Relaxed crystal structures

MgFe2O4 (Cmcm), relaxed in r2SCAN+U:
{"group": "Cmcm", "cell": {"a": 2.887, "b": 9.635, "c": 9.826}, "sites": [["Mg", "4c", 0, 0.1156, 0.25], ["Fe", "8f", 0, 0.3688, 0.0761], ["O", "4a", 0, 0, 0], ["O", "4c", 0, 0.4644, 0.25], ["O", "8f", 0, 0.2724, 0.6151]]}

Fe2O3 (Pnma), relaxed in r2SCAN+U:
{"group": "Pnma", "cell": {"a": 5.93, "b": 3.071, "c": 12.162}, "sites": [["Fe", "4c", 0.3769, 0.75, 0.8421], ["Fe", "4c", 0.8635, 0.25, 0.9081], ["O", "4c", 0.6516, 0.75, 0.9142], ["O", "4c", 0.1045, 0.75, 0.9225], ["O", "4c", 0.379, 0.25, 0.7518]]}

Fe2O3 (Pnnm), relaxed in r2SCAN+U:
{"group": "Pnnm", "cell": {"a": 8.877, "b": 5.121, "c": 2.849}, "sites": [["Fe", "4g", 0.1485, 0.127, 0], ["O", "4g", 0.2873, 0.855, 0], ["O", "2b", 0, 0, 0.5]]}

MgFe2O4 (P21/c), relaxed in r2SCAN+U:
{"group": "P2_1/c", "cell": {"a": 2.914, "b": 9.72, "c": 5.214, "beta": 110.65}, "sites": [["Mg", "2a", 0, 0, 0], ["Fe", "4e", 0.257, 0.1484, 0.5203], ["O", "4e", 0.6278, 0.0504, 0.2908], ["O", "4e", -0.0471, 0.1891, 0.7927]]}

Mg2Fe2O5 (Cmcm), relaxed in r2SCAN+U:
{"group": "Cmcm", "cell": {"a": 2.877, "b": 9.709, "c": 12.587}, "sites": [["Mg", "4a", 0, 0, 0], ["Mg", "4c", 0, 0.5099, 0.25], ["Fe", "8f", 0, 0.2615, 0.1155], ["O", "4c", 0, 0.1627, 0.25], ["O", "8f", 0, 0.3577, 0.5463], ["O", "8f", 0, 0.0981, 0.6443]]}

Fe2O3 (P21/m), relaxed in r2SCAN+U:
{"group": "P2_1/m", "cell": {"a": 8.757, "b": 3.068, "c": 9.849, "beta": 117.17}, "sites": [["Fe", "2e", 0.0153, 0.25, 0.3616], ["Fe", "2e", 0.6323, 0.25, 0.3338], ["Fe", "2e", 0.3164, 0.25, 0.9495], ["Fe", "2e", 0.7265, 0.25, 0.7628], ["O", "2e", 0.1384, 0.75, 0.5195], ["O", "2e", -0.1162, 0.75, 0.2418], ["O", "2e", 0.5788, 1.25, 0.1264], ["O", "2e", 0.5165, 0.75, 0.356], ["O", "2e", 0.2563, 0.75, 1.0448], ["O", "2e", 0.8139, 0.75, 0.7136]]}

Ga2O3 (P21/m), relaxed in r2SCAN+U:
{"group": "P2_1/m", "cell": {"a": 8.49, "b": 3.033, "c": 9.671, "beta": 117}, "sites": [["Ga", "2e", 0.0104, 0.25, 0.3616], ["Ga", "2e", 0.628, 0.25, 0.3338], ["Ga", "2e", 0.3182, 0.25, 0.9515], ["Ga", "2e", 0.7347, 0.25, 0.768], ["O", "2e", 0.1399, 0.75, 0.5191], ["O", "2e", -0.1158, 0.75, 0.2446], ["O", "2e", 0.5744, 1.25, 0.125], ["O", "2e", 0.5157, 0.75, 0.3571], ["O", "2e", 0.248, 0.75, 1.0381], ["O", "2e", 0.8113, 0.75, 0.7138]]}

Mg2Fe2O5 (P21/c), relaxed in r2SCAN+U:
{"group": "P2_1/c", "cell": {"a": 2.902, "b": 12.397, "c": 5.193, "beta": 109.44}, "sites": [["Mg", "4e", 0.6357, 0.0553, 0.2589], ["Fe", "4e", 0.8828, 0.1705, 0.7777], ["O", "2a", 0, 0, 0], ["O", "4e", 0.2637, 0.0961, 0.5582], ["O", "4e", 0.5845, 0.2007, 0.0549]]}
